Relaxed structures: amorphous Mo50B38Co12

A learned potential made each cell by melting and quenching, and DFT then relaxed it at 0 K.

A cell of the glass, with its volume free (38 B, 12 Co and 50 Mo atoms), relaxed in r2SCAN:
100
Lattice="10.4636 0 0 0 10.4636 0 0 0 10.4636" pbc="T T T"
Mo 4.617 4.61 0.008
Mo 7.301 5.474 0.005
Co 1.987 4.399 0.106
B 5.213 8.218 0.292
Mo 3.187 2.151 0.39
B 0.458 3.164 0.469
Mo 5.356 10.423 0.465
Co 0.768 1.273 0.576
B 2.941 6.2 0.667
Mo 8.36 0.141 0.753
B 9.304 6.105 0.847
Co 2.693 10.221 0.778
B 7.911 2.44 0.985
Mo 0.2 9.26 1.309
B 8.768 4.487 1.59
Co 5.343 6.501 1.651
B 4.828 2.566 1.792
Co 3.947 8.56 1.8
B 1.592 2.963 1.882
B 10.016 7.265 1.959
Mo 0.42 4.969 2.076
B 8.647 8.523 2.073
Mo 9.644 2.332 2.248
Mo 6.716 3.89 2.209
Mo 3.45 4.537 2.27
Mo 6.419 8.945 2.404
B 2.173 9.258 2.416
Mo 6.664 1.297 2.497
Co 4.153 0.622 2.622
Mo 1.877 7.105 2.621
B 3.091 2.356 2.699
Mo 8.071 6.346 2.71
Mo 1.356 0.696 2.866
B 5.418 5.16 3.368
Mo 8.95 10.394 3.384
B 4.005 7.54 3.476
B 10.146 6.728 3.656
Co 5.838 6.973 4.03
Mo 9.304 4.046 4.11
B 3.036 1.389 4.211
Mo 4.78 2.898 4.178
Mo 1.561 3.212 4.217
B 10.283 1.499 4.393
Mo 8.138 8.338 4.546
Mo 3.035 9.57 4.516
Mo 5.743 0.15 4.728
B 2.569 7.336 4.666
Mo 7.848 2.003 4.831
Mo 3.758 5.482 4.775
Co 1.059 5.854 4.84
Mo 0.61 8.565 4.847
B 1.434 0.833 5.111
Mo 6.626 4.609 5.22
B 4.378 7.842 5.172
B 6.068 8.439 5.38
Mo 8.901 6.115 5.526
B 0.049 4.487 5.999
Mo 9.28 10.277 6.12
Mo 3.219 1.711 6.329
B 4.496 3.782 6.367
Co 5.586 6.663 6.427
Mo 0.162 2.213 6.464
B 9.321 8.006 6.598
Mo 2.226 4.335 6.667
Mo 5.875 1.941 6.768
Mo 2.754 7.407 6.808
Mo 4.614 9.411 6.914
B 0.54 8.406 6.957
Co 8.633 3.778 7.05
B 8.444 1.653 7.157
B 4.137 5.464 7.209
Mo 7.152 8.578 7.286
Mo 1.561 10.243 7.46
Mo 0.235 6.282 7.568
B 0.202 4.019 7.684
Mo 6.034 4.409 7.968
Mo 7.926 6.238 7.956
B 9.779 0.659 8.061
B 7.407 2.571 8.207
Co 3.783 3.345 8.488
B 1.374 8.072 8.467
Mo 7.187 0.292 8.63
B 1.464 4.674 8.713
Mo 9.613 8.814 8.737
Mo 4.126 0.744 8.794
Mo 1.413 2.39 8.751
Mo 5.315 6.894 8.923
B 7.912 3.979 9.027
Co 2.968 5.917 8.973
B 5.637 9.144 9.064
Mo 3.366 8.607 9.412
B 0.137 0.232 9.542
B 2.018 0.389 9.582
Mo 9.164 2.151 9.601
Mo 9.926 4.679 9.701
B 9.165 6.813 9.706
B 1.207 9.216 9.783
Mo 6.226 2.518 10.104
Mo 0.841 6.951 10.414
Mo 7.385 8.194 10.365

A cell of the glass, with its volume free (38 B, 12 Co and 50 Mo atoms), relaxed in r2SCAN:
100
Lattice="10.4495 0 0 0 10.4495 0 0 0 10.4495" pbc="T T T"
B 0.452 9.876 0.03
B 8.95 5.559 0.298
Mo 0.344 7.111 0.399
Mo 6.025 9.101 0.435
Mo 0.484 1.623 0.467
B 6.823 3.228 0.61
B 5.507 4.244 0.828
Co 6.618 1.197 0.999
Co 8.783 3.221 0.978
B 8.329 8.732 1.033
Mo 3.692 7.913 1.146
Mo 2.957 3.251 1.175
B 8.726 7.031 1.377
B 1.526 5.133 1.471
Mo 4.035 0.704 1.575
B 5.825 7.187 1.623
Mo 7.151 5.388 1.722
Mo 1.899 9.631 1.692
B 0.726 3.466 1.773
B 7.644 10.116 1.807
Mo 4.184 5.556 2.225
Mo 9.866 10.128 2.324
Mo 9.821 5.256 2.401
B 9.916 7.657 2.601
Co 1.724 1.705 2.711
B 5.395 8.482 2.685
Mo 6.004 2.973 2.76
B 7.933 1.015 2.897
Mo 1.568 6.901 2.954
Mo 7.692 8.175 3.043
B 8.162 3.926 3.177
B 3.757 2.131 3.253
Mo 9.86 2.254 3.263
B 5.924 6.72 3.266
Mo 5.905 0.082 3.428
Mo 1.743 4.265 3.576
Mo 3.596 8.231 3.937
Co 4.144 3.921 4.033
Mo 2.749 0.225 4.291
Co 0.957 8.946 4.294
B 3.2 5.868 4.377
Mo 7.438 5.713 4.522
B 4.993 5.945 4.495
Co 9.693 7.113 4.538
Mo 7.516 2.346 4.715
B 2.616 2.461 4.653
Mo 9.719 4.41 4.91
Co 5.879 8.121 4.908
Mo 9.085 10.091 4.899
Mo 4.766 1.82 5.425
B 1.036 3.084 5.368
B 4.639 9.905 5.403
B 8.038 7.998 5.494
Mo 1.317 6.137 5.692
B 0.712 0.061 5.852
Mo 5.828 4.365 5.97
Mo 3.062 4.155 6.192
Co 3.982 6.748 6.162
Mo 9.642 1.897 6.261
Mo 6.779 10.335 6.265
B 8.26 3.945 6.59
Mo 0.26 8.351 6.705
B 4.95 8.709 6.667
Mo 2.104 1.744 6.83
Mo 2.631 9.507 6.756
Mo 8.916 6.202 6.959
Mo 6.503 7.009 7.068
Mo 0.224 4.041 7.424
B 2.322 7.402 7.355
Mo 6.821 2.452 7.496
B 4.434 2.731 7.479
Mo 4.603 0.322 7.744
Mo 8.421 9.033 7.733
B 2.89 5.819 7.76
B 8.424 0.823 7.896
Mo 0.223 0.242 8.213
Mo 4.977 5.045 8.221
Co 0.955 6.232 8.323
B 6.243 8.943 8.335
B 9.901 7.42 8.631
Mo 4.34 7.771 8.623
B 0.873 2.321 8.754
Mo 2.705 3.644 8.849
Co 9.296 2.388 8.943
Co 6.724 0.387 8.959
Mo 7.585 4.526 9.122
B 9.558 5.756 9.088
Mo 1.884 8.621 9.269
Mo 2.6 0.933 9.541
B 9.948 8.866 9.458
Mo 5.15 2.571 9.722
Mo 7.905 7.378 9.723
B 7.505 2.209 9.822
B 4.963 0.432 10.033
Mo 8.738 0.093 10.226
Mo 0.363 4.266 10.177
Mo 2.708 5.974 10.177
B 3.794 9.597 10.185
B 4.243 4.556 10.298
Co 5.489 6.209 10.398

A cell of the glass, with its volume free (38 B, 12 Co and 50 Mo atoms), relaxed in r2SCAN:
100
Lattice="10.4271 0 0 0 10.4271 0 0 0 10.4271" pbc="T T T"
Mo 3.565 6.045 0.112
Mo 9.44 1.195 0.189
Mo 10.419 3.67 0.167
Co 8.603 5.399 0.165
Mo 4.83 8.47 0.187
B 1.365 1.781 0.265
Mo 1.713 9.977 0.428
B 9.695 7.356 0.511
Co 7.11 9.814 0.517
B 4.16 3.65 0.615
Mo 6.177 2.086 0.777
Mo 6.069 4.814 0.876
B 1.555 5.118 0.947
Mo 7.442 7.299 1.317
Co 2.352 3.157 1.388
Mo 1.513 7.448 1.521
B 5.144 6.736 1.681
B 2.696 1.146 1.769
Mo 9.701 9.251 1.789
Mo 4.696 0.076 1.983
Mo 8.678 3.247 1.971
Mo 9.987 5.881 2.207
B 0.853 4.058 2.269
B 7.687 5.228 2.368
B 8.78 0.989 2.484
Mo 0.568 1.654 2.512
Mo 3.373 5.23 2.455
B 6.605 3.701 2.737
B 5.934 7.836 2.845
Mo 4.492 2.889 2.881
Mo 3.615 7.792 2.995
Mo 7.397 9.619 3.013
Mo 1.783 9.833 3.192
Co 6.898 1.733 3.365
B 2.808 1.448 3.565
B 10.25 3.972 3.648
Mo 5.702 5.628 3.649
B 5.173 9.171 3.559
Co 1.957 3.457 3.875
Mo 8.039 6.964 3.979
Co 9.798 10.291 4.016
B 5.736 0.192 4.119
Co 1.737 5.898 4.22
Mo 0.038 7.876 4.259
B 10.002 5.626 4.404
Mo 7.985 4.293 4.468
B 3.699 4.457 4.489
Mo 9.209 2.016 4.663
B 2.161 7.998 4.875
B 8.551 8.99 4.886
B 3.527 2.615 4.993
Mo 3.645 9.795 5.137
B 7.02 2.416 5.283
Mo 6.196 8.354 5.266
Mo 1.496 1.431 5.419
Co 5.237 1.497 5.405
Mo 3.945 6.659 5.523
Mo 7.448 0.276 5.765
Mo 5.43 3.867 5.796
B 9.064 5.982 5.793
Mo 0.061 4.079 5.9
Co 6.934 5.963 6.203
Mo 2.692 4.407 6.504
Mo 0.974 6.768 6.54
Mo 10.276 9.836 6.451
B 2.622 8.437 6.622
B 10.267 1.902 6.746
B 5.201 10.364 6.678
Mo 8.382 7.911 6.831
Co 8.035 3.048 6.862
B 4.568 8.573 6.857
B 2.104 10.18 6.889
Mo 3.45 1.797 7.196
B 5.19 5.528 7.25
B 5.655 7.261 7.174
B 1.346 2.818 7.35
B 6.744 4.453 7.624
Mo 8.712 0.816 7.932
B 0.789 4.737 7.954
Mo 8.988 5.339 7.955
Mo 5.927 1.682 8.056
Mo 3.51 6.873 8.147
B 10.116 7.679 8.074
Mo 6.494 9.295 8.185
Co 10.014 3.028 8.347
Co 1.468 8.694 8.307
Mo 3.757 9.856 8.545
Mo 1.113 0.907 8.563
Mo 4.787 4.015 8.827
Mo 6.498 6.324 9.015
Mo 2.259 3.733 9.297
Mo 7.708 3.347 9.433
B 8.746 7.056 9.388
Mo 9.434 9.188 9.439
Mo 0.77 6.383 9.555
B 7.304 0.877 9.656
B 7.341 8.215 9.787
B 2.532 8.03 9.913
B 5.537 0.236 9.95
Mo 3.673 1.593 10.107

A cell of the glass, with its volume free (38 B, 12 Co and 50 Mo atoms), relaxed in r2SCAN:
100
Lattice="10.4346 0 0 0 10.4346 0 0 0 10.4346" pbc="T T T"
Mo 3.111 4.204 0.071
Mo 4.982 2.02 0.153
B 3.283 7.899 0.226
Co 10.06 8.231 0.513
Mo 7.613 4.507 0.637
Mo 1.422 6.363 0.65
B 9.497 10.408 0.627
Mo 0.116 3.799 0.669
B 3.831 6.277 0.665
Mo 7.447 9.534 0.709
B 0.86 10.127 0.871
Mo 2.049 2.119 1.137
B 1.82 8.627 1.068
Mo 6.366 7.098 1.329
Mo 4.816 9.56 1.726
Co 10.275 1.382 1.938
Mo 5.283 4.835 1.878
B 8.27 0.837 1.971
B 8.614 2.791 2.047
B 3.949 1.17 2.075
B 4.028 2.993 2.079
Mo 9.077 6.201 2.154
Mo 6.302 1.89 2.369
B 0.586 5.249 2.395
B 7.982 8.063 2.537
Mo 3.758 7.349 2.653
Mo 9.657 9.532 2.651
Mo 2.217 10.146 2.682
Mo 2.621 4.774 2.854
Mo 1.023 7.509 2.938
Co 10.354 3.401 3.255
Co 2.789 2.234 3.46
Mo 7.452 4.071 3.639
Mo 7 9.724 3.563
Co 4.728 3.463 4.027
Mo 6.528 6.862 4.04
B 4.996 8.716 3.959
Mo 8.639 1.554 4.097
B 4.651 5.443 4.07
Mo 4.582 0.7 4.231
B 8.55 5.807 4.254
B 0.655 9.242 4.342
Mo 0.96 1.081 4.498
B 1.611 3.418 4.492
Mo 0.35 5.483 4.61
B 2.43 6.726 4.582
Mo 9.061 7.887 4.773
B 9.586 10.101 4.829
B 6.167 2.511 4.89
Mo 2.851 8.987 4.943
B 6.646 0.861 5.15
B 0.946 7.679 5.125
Co 4.373 6.984 5.383
Mo 2.958 4.84 5.713
B 9.756 1.027 5.999
Mo 3.041 2.276 6.062
Mo 0.071 3.204 6.097
Mo 5.82 4.558 6.141
Mo 5.431 9.37 6.061
Mo 7.925 2.609 6.35
Mo 8.702 5.504 6.437
B 0 6.99 6.423
Mo 8.017 10.045 6.412
Mo 0.366 9.33 6.616
B 1.026 1.228 6.793
Co 2.076 7.353 6.755
Mo 6.635 7.276 6.972
Mo 5.56 1.451 7.088
Co 0.973 5.124 7.236
B 4.471 6.021 7.222
B 4.005 7.842 7.181
B 8.929 7.904 7.156
Mo 2.887 10.302 7.29
Co 9.657 1.485 7.928
Mo 4.205 3.844 8.123
B 7.272 5.31 8.113
B 7.703 1.054 8.193
B 0.911 0.344 8.334
B 3.684 1.68 8.409
Mo 1.633 2.613 8.527
Co 6.615 9.582 8.503
Mo 0.08 6.897 8.614
B 4.71 0.23 8.672
Mo 6.78 3.273 8.691
Mo 9.377 4.19 8.664
Mo 2.902 6.345 8.809
Mo 9.222 9.625 8.919
Co 4.332 8.62 8.971
Mo 1.59 8.778 9.24
B 6.456 0.957 9.344
B 1.186 4.829 9.29
Mo 8.026 7.146 9.262
Mo 5.515 6.003 9.36
B 6.047 8.251 9.908
Co 0.341 1.129 10.025
B 5.442 10.064 10.128
B 5.397 4.055 10.153
Mo 3.073 0.152 10.277
Mo 8.369 1.832 10.336
B 9.507 5.766 10.385

A cell of the glass, with its volume free (38 B, 12 Co and 50 Mo atoms), relaxed in r2SCAN:
100
Lattice="10.4342 0 0 0 10.4342 0 0 0 10.4342" pbc="T T T"
B 6.261 9.859 0.02
B 8.553 3.108 0.15
B 4.407 6.643 0.149
Mo 0.657 0.308 0.268
B 6.108 1.187 0.422
Mo 3.947 9.266 0.439
Co 1.764 2.622 0.712
Mo 2.659 5.195 0.659
B 0.651 4.38 0.803
Mo 1.774 7.861 0.777
B 8.559 7.889 1.07
B 2.829 0.871 1.168
Mo 7.841 5.123 1.161
Mo 6.252 7.539 1.206
B 5.387 2.525 1.417
Mo 10.259 6.403 1.52
Mo 5.142 4.771 1.578
Mo 9.96 2.734 1.81
B 2.032 9.8 1.789
B 9.402 0.587 1.886
Mo 7.503 2.25 2.009
Co 5.258 0.609 2.118
Co 3.865 7.051 2.107
Mo 7.526 9.681 2.149
Mo 10.16 8.985 2.397
B 3.388 0.099 2.706
Mo 3.569 2.498 2.664
B 1.895 6.497 2.746
B 3.172 5.143 2.821
Co 1.067 4.561 2.858
Co 8.291 7.164 2.913
B 6.72 5.814 2.972
Mo 1.2 0.991 3.092
Mo 8.82 4.658 3.44
B 6.48 7.553 3.51
Mo 2.423 8.599 3.58
B 9.021 0.14 3.676
Mo 5.05 9.123 3.663
Mo 6.246 3.583 3.945
B 4.099 4.238 4.011
Co 4.994 6.074 4.006
Co 7.079 0.819 4.121
B 5.158 1.134 4.21
B 8.167 2.524 4.421
Co 10.242 2.751 4.365
Mo 10.289 6.83 4.472
Mo 2.209 3.181 4.844
B 0.358 4.627 4.832
B 4.371 2.508 4.912
Mo 2.564 5.792 4.898
Mo 7.968 8.847 4.935
Mo 0.284 9.58 5.025
Mo 3.078 0.515 5.122
Mo 7.199 6.175 5.193
B 0.887 1.356 5.443
B 3.842 8.705 5.521
Mo 9.006 1.025 5.909
B 2.193 8.971 5.877
Mo 8.742 4.238 5.963
Mo 5.741 9.924 6.142
Mo 4.736 4.352 6.187
Mo 6.431 2.126 6.309
Mo 4.864 6.939 6.6
B 2.758 7.374 6.571
B 6.814 7.968 6.725
B 2.565 4.092 6.786
Mo 0.806 5.571 6.938
B 9.539 9.459 7.022
Mo 0.485 2.955 7.082
Mo 8.923 7.114 7.072
Mo 3.408 2.029 7.313
B 3.181 5.592 7.311
Mo 0.891 8.092 7.381
Mo 1.116 0.275 7.556
Mo 3.563 9.441 7.693
Mo 6.879 5.091 7.89
B 5.261 3.159 8.084
B 9.304 4.825 8.051
Mo 7.587 9.583 8.108
B 9.379 0.393 8.16
Mo 8.313 2.505 8.184
Mo 5.494 0.771 8.684
Co 2.202 4.169 8.754
B 10.311 1.6 8.872
Mo 2.903 7.076 8.908
Mo 5.688 7.915 8.938
B 1.597 2.178 8.991
Co 4.551 5.037 8.964
B 1.912 9.192 9.287
Co 2.872 0.685 9.515
B 8.521 4.448 9.52
Mo 0.329 5.922 9.476
Mo 8.188 6.704 9.542
Mo 9.922 8.736 9.636
Co 10.345 3.408 9.687
Mo 6.464 3.285 9.985
Mo 3.951 2.747 10.107
B 6.074 5.787 10.087
Mo 8.333 0.768 10.251
B 7.684 8.864 10.324

A cell of the glass, with its volume free (38 B, 12 Co and 50 Mo atoms), relaxed in r2SCAN:
100
Lattice="10.4463 0 0 0 10.4463 0 0 0 10.4463" pbc="T T T"
B 2.38 8.552 0.116
Mo 0.802 10.426 0.077
Mo 3.128 2.02 0.244
B 5.279 5.546 0.21
B 6.937 9.261 0.386
B 7.784 0.336 0.589
Mo 5.457 0.617 0.72
Mo 7.638 2.65 0.693
Mo 4.722 8.257 0.652
Co 5.1 3.625 1.087
B 8.835 6.569 1.114
Mo 2.457 4.268 1.334
Mo 9.087 8.869 1.281
B 1.121 8.519 1.418
Mo 7.24 5.057 1.493
B 2.723 7.489 1.706
Mo 0.624 6.341 1.793
Co 4.471 5.926 1.899
Mo 3.002 9.874 1.887
Mo 9.484 1.179 2.044
Mo 9.937 3.903 1.978
Mo 6.77 7.723 2.217
B 0.54 9.901 2.316
Mo 1.601 1.789 2.367
B 6.105 2.877 2.592
B 5.207 9.501 2.584
Co 4.14 1.983 2.657
Mo 6.869 0.587 2.976
B 2.5 6.17 2.969
B 0.3 8.25 3.187
B 1.352 3.877 3.323
Mo 8.795 6.835 3.541
Mo 4.127 7.683 3.504
Mo 6.163 5.321 3.748
Mo 7.962 3.168 3.801
Mo 3.608 4.355 3.792
B 0.89 6.655 3.908
Mo 8.922 9.421 3.854
B 8.751 1.121 4.239
Mo 1.297 10.423 4.296
Co 10.212 4.908 4.358
Mo 4.089 10.341 4.42
Mo 0.05 2.425 4.577
Mo 6.284 8.463 4.689
Mo 5.403 2.502 4.819
B 8.209 5.146 4.812
B 1.65 4.183 5.004
B 2.574 8.711 5.042
Co 2.552 6.502 5.107
B 7.275 6.51 5.443
Mo 2.873 2.106 5.455
Co 4.933 6.059 5.645
Mo 0.456 8.074 5.554
Mo 7.081 0.628 5.736
B 0.856 5.666 5.742
Co 9.781 0.289 5.807
B 8.978 3.897 5.774
Co 4.242 8.344 6.089
B 0.967 1.451 6.343
Mo 6.781 4.371 6.339
Mo 8.32 8.483 6.336
Mo 3.143 4.384 6.737
Mo 9.182 5.979 6.696
B 2.382 7.848 6.665
Co 8.572 2.25 6.754
Mo 4.76 0.16 6.99
Mo 0.475 3.672 7.042
B 3.553 6.537 6.993
Mo 1.994 10.012 6.988
B 10.143 9.492 7.217
Mo 5.12 2.708 7.51
Mo 6.297 7.12 7.497
B 6.784 9.597 7.471
B 5.038 5.14 7.635
B 8.553 4.05 7.673
Mo 1.34 6.268 7.806
B 10.062 7.873 7.795
Mo 10.232 1.04 8.203
Mo 2.49 1.978 8.195
B 8.636 7.171 8.5
Mo 3.589 8.122 8.534
Mo 7.078 1.197 8.737
B 0.482 9.307 8.663
B 8.843 2.793 8.954
Mo 8.593 9.414 9.036
B 4.75 1.061 9.086
B 2.062 4.15 9.125
B 5.006 6.266 9.12
Co 5.776 9.411 9.142
Mo 6.661 4.402 9.162
Co 4.089 4.199 9.335
Mo 9.222 5.078 9.594
Co 3.345 10.179 9.606
B 5.425 2.543 9.835
Mo 0.216 7.531 9.956
B 9.106 1.141 10.139
B 0.949 5.146 10.127
Mo 7.089 7.129 10.053
Mo 0.371 2.829 10.191
Mo 2.894 6.332 10.183
